Relaxed structures from a DFT study of cyclo[CH2CH2CH2CH2CH2CH2] adsorbed on Ir(211)

They can include metastable forms and reference structures, such as a clean host or a free molecule. Learned potentials proposed many of the starting structures, and made any amorphous part.

A slab (C6H12Ir72), relaxed in rev-vdW-DF2 with the first 36 atoms held:
90
Lattice="10.5678 0 0 -2.1136 10.3543 0 0 0 27.5" pbc="T T F"
Ir 9.511 0.863 6
Ir 7.397 2.589 6
Ir 5.284 4.314 6
Ir 3.17 6.04 6
Ir 1.057 7.766 6
Ir -1.057 9.492 6
Ir 3.523 0 6.788
Ir 1.409 1.726 6.788
Ir -0.705 3.451 6.788
Ir 7.75 5.177 6.788
Ir 5.636 6.903 6.788
Ir 3.523 8.629 6.788
Ir 5.988 0.863 7.575
Ir 3.875 2.589 7.575
Ir 1.761 4.314 7.575
Ir -0.352 6.04 7.575
Ir 8.102 7.766 7.575
Ir 5.988 9.492 7.575
Ir 0 0 8.363
Ir 8.454 1.726 8.363
Ir 6.341 3.451 8.363
Ir 4.227 5.177 8.363
Ir 2.114 6.903 8.363
Ir 0 8.629 8.363
Ir 2.466 0.863 9.151
Ir 0.352 2.589 9.151
Ir 8.806 4.314 9.151
Ir 6.693 6.04 9.151
Ir 4.579 7.766 9.151
Ir 2.466 9.492 9.151
Ir 7.045 0 9.938
Ir 4.932 1.726 9.938
Ir 2.818 3.451 9.938
Ir 0.705 5.177 9.938
Ir -1.409 6.903 9.938
Ir 7.045 8.629 9.938
Ir 9.495 0.844 10.719
Ir 7.38 2.571 10.716
Ir 5.269 4.296 10.719
Ir 3.156 6.022 10.72
Ir 1.042 7.748 10.719
Ir -1.07 9.471 10.716
Ir 1.388 1.699 11.453
Ir 9.842 3.425 11.453
Ir 7.728 5.152 11.453
Ir 5.614 6.877 11.456
Ir 3.501 8.602 11.456
Ir 1.389 10.328 11.453
Ir 6.001 0.862 12.262
Ir 3.882 2.595 12.253
Ir 1.767 4.321 12.252
Ir -0.347 6.048 12.253
Ir 8.099 7.777 12.262
Ir 5.991 9.494 12.268
Ir 0.002 0.003 13.139
Ir 8.457 1.728 13.139
Ir 6.341 3.451 13.155
Ir 4.226 5.177 13.152
Ir 2.114 6.902 13.152
Ir 0 8.629 13.155
Ir 2.451 0.85 13.776
Ir 0.344 2.578 13.775
Ir 8.796 4.297 13.775
Ir 6.682 6.02 13.775
Ir 4.567 7.75 13.779
Ir 2.448 9.477 13.775
Ir 4.858 1.658 14.496
Ir 2.758 3.376 14.499
Ir 0.643 5.103 14.499
Ir 9.107 6.817 14.496
Ir 7.011 8.557 14.51
Ir 4.868 10.306 14.51
H 9.778 1.241 16.044
H 7.36 0.297 16.438
H 7.294 9.025 16.428
C 9.864 1.342 17.144
H 8.042 2.525 17.227
H -1.254 10.188 17.21
H -0.026 2.193 17.32
C 7.539 0.443 17.565
C 7.401 9.227 17.556
C 10.467 0.053 17.706
C 8.476 1.637 17.715
H 5.335 8.654 17.91
H 6.536 0.645 17.971
H 7.827 8.294 17.956
C 6.009 9.501 18.111
H 0.119 0.183 18.783
H 8.558 1.875 18.793
H 6.088 9.593 19.212

A slab (C6H12Ir72), relaxed in rev-vdW-DF2 with the first 36 atoms held:
90
Lattice="10.5678 0 0 -2.1136 10.3543 0 0 0 27.5" pbc="T T F"
Ir 9.511 0.863 6
Ir 7.397 2.589 6
Ir 5.284 4.314 6
Ir 3.17 6.04 6
Ir 1.057 7.766 6
Ir -1.057 9.492 6
Ir 3.523 0 6.788
Ir 1.409 1.726 6.788
Ir -0.705 3.451 6.788
Ir 7.75 5.177 6.788
Ir 5.636 6.903 6.788
Ir 3.523 8.629 6.788
Ir 5.988 0.863 7.575
Ir 3.875 2.589 7.575
Ir 1.761 4.314 7.575
Ir -0.352 6.04 7.575
Ir 8.102 7.766 7.575
Ir 5.988 9.492 7.575
Ir 0 0 8.363
Ir 8.454 1.726 8.363
Ir 6.341 3.451 8.363
Ir 4.227 5.177 8.363
Ir 2.114 6.903 8.363
Ir 0 8.629 8.363
Ir 2.466 0.863 9.151
Ir 0.352 2.589 9.151
Ir 8.806 4.314 9.151
Ir 6.693 6.04 9.151
Ir 4.579 7.766 9.151
Ir 2.466 9.492 9.151
Ir 7.045 0 9.938
Ir 4.932 1.726 9.938
Ir 2.818 3.451 9.938
Ir 0.705 5.177 9.938
Ir -1.409 6.903 9.938
Ir 7.045 8.629 9.938
Ir 9.497 0.843 10.717
Ir 7.382 2.569 10.719
Ir 5.267 4.297 10.717
Ir 3.156 6.022 10.719
Ir 1.042 7.748 10.72
Ir -1.072 9.474 10.719
Ir 1.389 1.699 11.453
Ir 9.842 3.425 11.453
Ir 7.728 5.151 11.453
Ir 5.614 6.878 11.453
Ir 3.5 8.602 11.456
Ir 1.388 10.327 11.456
Ir 5.99 0.866 12.268
Ir 3.887 2.587 12.262
Ir 1.768 4.321 12.253
Ir -0.347 6.047 12.252
Ir 8.107 7.774 12.253
Ir 5.985 9.503 12.263
Ir 8.456 1.729 13.14
Ir 6.344 3.454 13.14
Ir 10.567 0 13.155
Ir 4.227 5.176 13.155
Ir 2.112 6.902 13.152
Ir -0.001 8.627 13.152
Ir 2.446 0.848 13.774
Ir 0.337 2.575 13.775
Ir 8.797 4.303 13.775
Ir 6.682 6.022 13.775
Ir 4.568 7.744 13.774
Ir 2.452 9.475 13.778
Ir 4.866 1.676 14.509
Ir 2.744 3.383 14.496
Ir 0.644 5.102 14.499
Ir 9.097 6.829 14.499
Ir 6.993 8.542 14.496
Ir 4.896 10.28 14.509
H 7.629 2.864 16.083
H 5.191 1.97 16.446
H 7.212 0.301 16.453
C 7.706 2.962 17.184
H 9.242 1.426 17.27
H 5.906 4.179 17.259
H 8.397 3.8 17.368
C 7.309 0.498 17.582
C 5.361 2.105 17.576
C 6.319 3.279 17.744
C 8.279 1.662 17.751
H 3.113 10.315 17.897
H 4.357 2.323 17.971
H 5.598 9.91 17.982
C 5.913 0.793 18.118
H 8.484 1.785 18.832
H 6.396 3.507 18.825
H 5.975 0.872 19.221

A slab (C6H12Ir72), relaxed in rev-vdW-DF2 with the first 36 atoms held:
90
Lattice="10.5678 0 0 -2.1136 10.3543 0 0 0 27.5" pbc="T T F"
Ir 9.511 0.863 6
Ir 7.397 2.589 6
Ir 5.284 4.314 6
Ir 3.17 6.04 6
Ir 1.057 7.766 6
Ir -1.057 9.492 6
Ir 3.523 0 6.788
Ir 1.409 1.726 6.788
Ir -0.705 3.451 6.788
Ir 7.75 5.177 6.788
Ir 5.636 6.903 6.788
Ir 3.523 8.629 6.788
Ir 5.988 0.863 7.575
Ir 3.875 2.589 7.575
Ir 1.761 4.314 7.575
Ir -0.352 6.04 7.575
Ir 8.102 7.766 7.575
Ir 5.988 9.492 7.575
Ir 0 0 8.363
Ir 8.454 1.726 8.363
Ir 6.341 3.451 8.363
Ir 4.227 5.177 8.363
Ir 2.114 6.903 8.363
Ir 0 8.629 8.363
Ir 2.466 0.863 9.151
Ir 0.352 2.589 9.151
Ir 8.806 4.314 9.151
Ir 6.693 6.04 9.151
Ir 4.579 7.766 9.151
Ir 2.466 9.492 9.151
Ir 7.045 0 9.938
Ir 4.932 1.726 9.938
Ir 2.818 3.451 9.938
Ir 0.705 5.177 9.938
Ir -1.409 6.903 9.938
Ir 7.045 8.629 9.938
Ir 9.498 0.842 10.717
Ir 7.382 2.569 10.719
Ir 5.267 4.297 10.716
Ir 3.156 6.022 10.719
Ir 1.042 7.748 10.72
Ir -1.072 9.474 10.719
Ir 1.389 1.699 11.453
Ir 9.842 3.425 11.453
Ir 7.728 5.151 11.453
Ir 5.615 6.878 11.453
Ir 3.501 8.602 11.456
Ir 1.388 10.327 11.455
Ir 5.991 0.865 12.268
Ir 3.887 2.588 12.262
Ir 1.768 4.321 12.253
Ir -0.347 6.047 12.252
Ir 8.107 7.773 12.253
Ir 5.985 9.503 12.263
Ir 8.456 1.729 13.139
Ir 6.344 3.454 13.14
Ir -0.001 0 13.155
Ir 4.227 5.176 13.155
Ir 2.112 6.903 13.151
Ir 0 8.627 13.152
Ir 2.448 0.848 13.774
Ir 0.338 2.575 13.775
Ir 8.797 4.304 13.775
Ir 6.683 6.022 13.776
Ir 4.569 7.744 13.774
Ir 2.452 9.476 13.778
Ir 4.868 1.679 14.509
Ir 2.744 3.383 14.496
Ir 0.644 5.102 14.499
Ir 9.097 6.829 14.499
Ir 6.993 8.542 14.496
Ir 4.895 10.279 14.51
H 7.82 2.736 16.067
H 5.307 2.066 16.409
H 7.172 0.228 16.475
C 7.887 2.85 17.166
H 6.198 4.217 17.184
H 9.285 1.191 17.307
H 8.645 3.63 17.346
C 5.472 2.206 17.54
C 7.273 0.439 17.601
C 6.524 3.298 17.697
C 8.338 1.517 17.767
H 5.15 0.088 17.901
H 4.487 2.518 17.919
H 5.475 9.826 18.022
C 5.903 0.863 18.114
H 8.535 1.643 18.849
H 6.605 3.545 18.773
H 5.96 0.959 19.215

A slab (C6H12Ir72), relaxed in rev-vdW-DF2 with the first 36 atoms held:
90
Lattice="10.5678 0 0 -2.1136 10.3543 0 0 0 27.5" pbc="T T F"
Ir 9.511 0.863 6
Ir 7.397 2.589 6
Ir 5.284 4.314 6
Ir 3.17 6.04 6
Ir 1.057 7.766 6
Ir -1.057 9.492 6
Ir 3.523 0 6.788
Ir 1.409 1.726 6.788
Ir -0.705 3.451 6.788
Ir 7.75 5.177 6.788
Ir 5.636 6.903 6.788
Ir 3.523 8.629 6.788
Ir 5.988 0.863 7.575
Ir 3.875 2.589 7.575
Ir 1.761 4.314 7.575
Ir -0.352 6.04 7.575
Ir 8.102 7.766 7.575
Ir 5.988 9.492 7.575
Ir 0 0 8.363
Ir 8.454 1.726 8.363
Ir 6.341 3.451 8.363
Ir 4.227 5.177 8.363
Ir 2.114 6.903 8.363
Ir 0 8.629 8.363
Ir 2.466 0.863 9.151
Ir 0.352 2.589 9.151
Ir 8.806 4.314 9.151
Ir 6.693 6.04 9.151
Ir 4.579 7.766 9.151
Ir 2.466 9.492 9.151
Ir 7.045 0 9.938
Ir 4.932 1.726 9.938
Ir 2.818 3.451 9.938
Ir 0.705 5.177 9.938
Ir -1.409 6.903 9.938
Ir 7.045 8.629 9.938
Ir 9.497 0.842 10.717
Ir 7.38 2.571 10.717
Ir 5.267 4.297 10.716
Ir 3.156 6.021 10.72
Ir 1.041 7.748 10.72
Ir -1.07 9.472 10.716
Ir 1.388 1.698 11.454
Ir 9.841 3.424 11.455
Ir 7.727 5.151 11.454
Ir 5.615 6.878 11.454
Ir 3.5 8.601 11.456
Ir 1.389 10.328 11.454
Ir 5.997 0.862 12.263
Ir 3.882 2.594 12.254
Ir 1.764 4.321 12.254
Ir -0.346 6.044 12.254
Ir 8.106 7.774 12.254
Ir 5.985 9.5 12.263
Ir 8.456 1.728 13.122
Ir 6.338 3.451 13.149
Ir -2.114 10.352 13.15
Ir 4.226 5.179 13.15
Ir 2.112 6.902 13.153
Ir 0.001 8.628 13.15
Ir 2.45 0.848 13.776
Ir 0.342 2.577 13.779
Ir 8.797 4.302 13.779
Ir 6.681 6.022 13.776
Ir 4.568 7.751 13.777
Ir 2.454 9.478 13.777
Ir 4.856 1.66 14.497
Ir 2.759 3.376 14.499
Ir 0.644 5.104 14.503
Ir 9.097 6.83 14.499
Ir 6.995 8.542 14.497
Ir 4.89 10.303 14.521
H 7.659 0.756 16.127
H 7.998 3.287 16.148
H 10.045 1.648 16.182
C 7.618 0.734 17.287
C 9.971 1.654 17.291
H 6.058 2.24 17.258
C 7.997 3.232 17.259
H 7.316 9.898 17.321
H -0.485 3.819 17.362
H 7.608 4.202 17.608
H 4.84 10.264 17.582
C 9.061 0.503 17.724
H 0.428 1.493 17.663
C 7.066 2.098 17.689
C 9.432 3.012 17.743
H 9.074 0.411 18.827
H 6.945 2.108 18.789
H 9.464 3.074 18.847

A slab (C6H12Ir72), relaxed in rev-vdW-DF2 with the first 36 atoms held:
90
Lattice="10.5678 0 0 -2.1136 10.3543 0 0 0 27.5" pbc="T T F"
Ir 9.511 0.863 6
Ir 7.397 2.589 6
Ir 5.284 4.314 6
Ir 3.17 6.04 6
Ir 1.057 7.766 6
Ir -1.057 9.492 6
Ir 3.523 0 6.788
Ir 1.409 1.726 6.788
Ir -0.705 3.451 6.788
Ir 7.75 5.177 6.788
Ir 5.636 6.903 6.788
Ir 3.523 8.629 6.788
Ir 5.988 0.863 7.575
Ir 3.875 2.589 7.575
Ir 1.761 4.314 7.575
Ir -0.352 6.04 7.575
Ir 8.102 7.766 7.575
Ir 5.988 9.492 7.575
Ir 0 0 8.363
Ir 8.454 1.726 8.363
Ir 6.341 3.451 8.363
Ir 4.227 5.177 8.363
Ir 2.114 6.903 8.363
Ir 0 8.629 8.363
Ir 2.466 0.863 9.151
Ir 0.352 2.589 9.151
Ir 8.806 4.314 9.151
Ir 6.693 6.04 9.151
Ir 4.579 7.766 9.151
Ir 2.466 9.492 9.151
Ir 7.045 0 9.938
Ir 4.932 1.726 9.938
Ir 2.818 3.451 9.938
Ir 0.705 5.177 9.938
Ir -1.409 6.903 9.938
Ir 7.045 8.629 9.938
Ir 9.495 0.844 10.719
Ir 7.383 2.57 10.718
Ir 5.269 4.297 10.719
Ir 3.155 6.022 10.718
Ir 1.042 7.747 10.719
Ir -1.072 9.472 10.72
Ir 1.388 1.699 11.453
Ir 9.844 3.424 11.45
Ir 7.727 5.151 11.457
Ir 5.615 6.875 11.457
Ir 3.5 8.604 11.45
Ir 1.387 10.328 11.453
Ir 5.994 0.869 12.252
Ir 3.88 2.594 12.252
Ir 1.766 4.321 12.252
Ir -0.357 6.052 12.263
Ir 8.107 7.771 12.267
Ir 6.001 9.489 12.263
Ir 0.006 0.003 13.145
Ir 6.339 3.446 13.149
Ir 4.222 5.174 13.149
Ir 0.001 8.635 13.145
Ir 8.454 1.722 13.152
Ir 2.11 6.902 13.152
Ir 2.457 0.852 13.776
Ir 0.341 2.572 13.775
Ir 8.8 4.287 13.772
Ir 6.678 6.022 13.777
Ir 4.554 7.753 13.772
Ir 2.452 9.477 13.775
Ir 4.872 1.651 14.499
Ir 2.757 3.378 14.499
Ir 0.655 5.091 14.496
Ir 9.123 6.82 14.506
Ir 6.971 8.576 14.507
Ir 4.858 10.288 14.497
H 6.45 5.722 16.086
H 8.929 6.706 16.507
H 6.907 8.349 16.51
H 8.199 4.448 17.233
C 6.382 5.635 17.2
H 4.849 7.171 17.239
H 5.696 4.791 17.376
C 8.723 6.517 17.619
C 6.768 8.107 17.622
C 7.776 5.329 17.744
C 5.798 6.936 17.748
H -0.849 6.292 18.031
H -1.734 8.65 18.019
H 6.345 9.034 18.037
C 8.148 7.806 18.194
H 7.701 5.066 18.817
H 5.559 6.807 18.821
H 8.056 7.691 19.291
